Relaxed surfaces of NaScS2 (R-3m)

Miller indices refer to the conventional cell with roughly a = 3.7 Å, c = 19.8 Å. A slab's termination, or an adsorbate's site, needn't be the most stable one. Unless it was free, the lattice is the bulk crystal's, which may come from another functional.

A (10-14) slab (6 Na, 12 S and 6 Sc atoms), relaxed in r2SCAN+rVV10:
24
Lattice="3.7471 0 0 0 7.8274 0 0 0 28.6455" pbc="T T F"
S 0 4.605 7.391
Na 1.874 2.45 7.474
S 0 0.243 7.653
Sc 1.874 6.256 7.771
Sc 0 0.362 10.243
Na 0 4.228 10.228
S 1.874 6.367 10.241
S 1.874 2.122 10.361
S 0 0.345 12.844
Sc 1.874 2.128 12.968
Na 1.874 6.037 13.008
S 0 3.913 13.083
S 1.874 2.121 15.563
Na 0 7.824 15.638
Sc 0 3.905 15.677
S 1.874 5.689 15.801
S 0 3.912 18.285
Na 1.874 1.806 18.417
Sc 1.874 5.672 18.403
S 0 7.494 18.405
Sc 0 7.605 20.875
S 1.874 5.791 20.992
Na 0 3.584 21.172
S 1.874 1.429 21.255

A (10-17) slab (14 Na, 28 S and 14 Sc atoms), relaxed in r2SCAN+rVV10:
56
Lattice="7.4942 0 0 -1.8735 9.994 0 0 0 29.7259" pbc="T T F"
Na 5.62 9.616 7.531
S 0.001 7.831 8.146
S 3.746 7.83 8.145
Sc 1.872 6.166 8.743
S 0.005 4.448 8.819
S 3.742 4.465 8.835
Sc 5.622 6.156 8.776
Na 1.903 2.536 9.577
Na 5.59 2.537 9.576
S -0.001 0.474 10.164
S 3.748 0.461 10.217
Sc 0.018 8.72 10.567
Sc 3.728 8.72 10.569
S 1.872 6.962 11.086
S 5.622 6.974 11.104
Na -0.001 4.905 11.677
Na 3.749 4.912 11.685
S 1.872 2.911 12.368
S 5.622 2.911 12.367
Sc 0 1.166 12.727
Sc 3.747 1.153 12.716
S -0.007 9.406 13.082
S 3.754 9.404 13.083
Na 1.873 7.392 13.845
Na 5.622 7.392 13.85
S 0.001 5.364 14.507
S 3.746 5.364 14.5
Sc 1.878 3.608 14.864
Sc 5.617 3.609 14.862
S -0.001 1.852 15.219
S 3.748 1.853 15.226
Na -0.001 9.819 15.875
Na 3.747 9.818 15.88
S 1.866 7.806 16.642
S 5.628 7.805 16.644
Sc 0 6.05 16.999
Sc 3.747 6.064 17.01
S 1.872 4.305 17.359
S 5.622 4.305 17.358
Na 0.001 2.311 18.049
Na 3.745 2.304 18.041
S 1.872 0.242 18.621
S 5.622 0.254 18.639
Sc 1.892 8.49 19.157
Sc 5.602 8.49 19.159
S 3.746 6.755 19.509
S 0.001 6.743 19.562
Na 5.591 4.68 20.148
Na 1.904 4.68 20.15
S -0.005 2.768 20.907
S 3.752 2.751 20.89
Sc 1.872 1.06 20.95
Sc 5.622 1.05 20.983
S 1.875 9.38 21.581
S 5.619 9.38 21.58
Na 0 7.594 22.194
